Relaxed structures: Fm-3m Au(100) on P4/nmm SnO(001)

8 cells of Au(100) on 5 of SnO(001), with [010] along [120]; the film is strained by +3.2% and +3.2% in the plane and −6.0% along its normal. The learned potential PET-MAD placed the film on the substrate, for up to three pairs of terminations. DFT then relaxed up to 6 Å on each side of the interface, with the rest of the substrate held and the rest of the film rigid, and the same atoms of each slab alone.

The interface (Au48O50Sn50), relaxed in r2SCAN+rVV10:
148
Lattice="3.7972 7.5945 0 -7.5945 3.7972 0 0 0 48" pbc="T T F"
Sn -3.802 1.901 7.17
Sn -0.005 1.901 7.17
Sn -3.802 5.698 7.17
Sn -0.005 5.698 7.17
Sn -3.802 9.496 7.17
O -0.006 0.004 8.332
O -1.905 1.902 8.332
O -3.803 3.801 8.332
O -0.006 3.801 8.332
O -5.702 5.699 8.332
O -1.905 5.699 8.332
O 1.892 5.699 8.332
O -3.803 7.598 8.332
O -0.006 7.598 8.332
O -1.905 9.496 8.332
Sn -5.7 3.8 9.485
Sn -1.903 3.8 9.485
Sn 1.894 3.8 9.485
Sn -1.903 7.598 9.485
Sn 1.894 7.598 9.485
Sn -3.797 1.899 12.076
Sn 0 1.899 12.076
Sn -3.797 5.696 12.076
Sn 0 5.696 12.076
Sn -3.797 9.493 12.076
O 0 0 13.228
O -1.899 1.899 13.228
O -3.797 3.797 13.228
O 0 3.797 13.228
O -5.696 5.696 13.228
O -1.899 5.696 13.228
O 1.899 5.696 13.228
O -3.797 7.594 13.228
O 0 7.594 13.228
O -1.899 9.493 13.228
Sn -5.696 3.797 14.379
Sn -1.899 3.797 14.379
Sn 1.899 3.797 14.379
Sn -1.899 7.594 14.379
Sn 1.899 7.594 14.379
Sn -3.797 1.899 16.847
Sn 0 1.899 16.847
Sn -3.797 5.696 16.847
Sn 0 5.696 16.847
Sn -3.797 9.493 16.847
O 0 0 17.998
O -1.899 1.899 17.998
O -3.797 3.797 17.998
O 0 3.797 17.998
O -5.696 5.696 17.998
O -1.899 5.696 17.998
O 1.899 5.696 17.998
O -3.797 7.594 17.998
O 0 7.594 17.998
O -1.899 9.493 17.998
Sn -5.696 3.797 19.15
Sn -1.899 3.797 19.15
Sn 1.899 3.797 19.15
Sn -1.899 7.594 19.15
Sn 1.899 7.594 19.15
Sn -3.797 1.899 21.617
Sn 0 1.899 21.617
Sn -3.797 5.696 21.617
Sn 0 5.696 21.617
Sn -3.797 9.493 21.617
O 0 0 22.769
O -1.899 1.899 22.769
O -3.797 3.797 22.769
O 0 3.797 22.769
O -5.696 5.696 22.769
O -1.899 5.696 22.769
O 1.899 5.696 22.769
O -3.797 7.594 22.769
O 0 7.594 22.769
O -1.899 9.493 22.769
Sn -5.696 3.797 23.921
Sn -1.899 3.797 23.921
Sn 1.899 3.797 23.921
Sn -1.899 7.594 23.921
Sn 1.899 7.594 23.921
Sn -3.804 1.933 26.449
Sn 0.039 1.905 26.448
Sn -0.036 5.682 26.447
Sn -3.784 9.452 26.447
Sn -3.793 5.69 26.536
O -1.87 1.899 27.572
O 0.004 3.794 27.56
O 1.876 5.687 27.569
O -0.003 7.616 27.571
O -1.895 9.49 27.561
O -3.79 11.362 27.569
O -3.824 3.792 27.673
O -5.694 5.72 27.67
O -1.895 5.661 27.672
O -3.765 7.591 27.67
Sn 1.902 7.591 28.62
Sn -5.704 3.753 28.806
Sn -1.857 3.782 28.813
Sn 1.862 3.804 28.8
Sn -1.884 7.628 28.807
Au 0.004 3.771 30.938
Au -1.915 9.48 30.939
Au -3.039 2.799 31.035
Au -6.685 4.895 31.043
Au -3.804 5.67 31.045
Au -0.936 6.438 31.037
Au -4.581 8.544 31.045
Au 1.88 7.568 31.187
Au -0.945 1.921 32.993
Au -4.778 3.778 33.045
Au -1.914 4.699 33.043
Au 0.92 5.63 32.997
Au -5.7 6.64 33.043
Au -2.835 7.563 33.041
Au -0.057 8.539 32.995
Au -3.767 10.402 32.996
Au -2.85 2.809 34.944
Au -6.671 4.714 34.942
Au -0.947 6.63 34.943
Au 1.887 7.571 34.893
Au -4.766 8.533 34.942
Au -0.01 3.773 34.955
Au -3.808 5.671 34.954
Au -1.911 9.468 34.956
Au -0.961 1.874 36.866
Au -4.758 3.773 36.866
Au -1.91 4.722 36.866
Au 0.938 5.671 36.866
Au -5.707 6.621 36.866
Au -2.859 7.57 36.866
Au -0.011 8.519 36.866
Au -3.808 10.418 36.866
Au -2.859 2.821 38.822
Au -0.011 3.77 38.822
Au -6.656 4.72 38.822
Au -3.808 5.669 38.822
Au -0.961 6.618 38.822
Au 1.887 7.568 38.822
Au -4.758 8.517 38.822
Au -1.91 9.466 38.822
Au -0.959 1.874 40.735
Au -4.756 3.772 40.735
Au -1.909 4.722 40.735
Au 0.939 5.671 40.735
Au -5.706 6.62 40.735
Au -2.858 7.57 40.735
Au -0.01 8.519 40.735
Au -3.807 10.417 40.735

The strained slab of Fm-3m Au(100) alone (Au48), relaxed in r2SCAN+rVV10:
48
Lattice="3.7972 7.5945 0 -7.5945 3.7972 0 0 0 23.04" pbc="T T F"
Au -2.859 2.823 6.736
Au -0.011 3.772 6.736
Au -6.656 4.721 6.736
Au -3.808 5.67 6.736
Au -0.961 6.62 6.736
Au 1.887 7.569 6.736
Au -4.758 8.518 6.736
Au -1.91 9.468 6.736
Au -0.961 1.873 8.642
Au -4.758 3.772 8.642
Au -1.91 4.721 8.642
Au 0.938 5.67 8.642
Au -5.707 6.62 8.642
Au -2.859 7.569 8.642
Au -0.011 8.518 8.642
Au -3.809 10.417 8.642
Au -2.859 2.823 10.551
Au -0.011 3.772 10.551
Au -6.657 4.721 10.551
Au -3.809 5.67 10.551
Au -0.961 6.62 10.551
Au 1.887 7.569 10.551
Au -4.758 8.518 10.551
Au -1.91 9.468 10.551
Au -0.961 1.873 12.495
Au -4.758 3.772 12.495
Au -1.91 4.721 12.495
Au 0.938 5.67 12.495
Au -5.707 6.62 12.495
Au -2.86 7.569 12.495
Au -0.012 8.518 12.495
Au -3.809 10.417 12.495
Au -2.86 2.82 14.452
Au -0.012 3.769 14.452
Au -6.657 4.719 14.452
Au -3.809 5.668 14.452
Au -0.961 6.617 14.452
Au 1.887 7.567 14.452
Au -4.758 8.516 14.452
Au -1.91 9.465 14.452
Au -0.96 1.873 16.364
Au -4.757 3.771 16.364
Au -1.909 4.721 16.364
Au 0.939 5.67 16.364
Au -5.706 6.619 16.364
Au -2.858 7.569 16.364
Au -0.01 8.518 16.364
Au -3.807 10.416 16.364
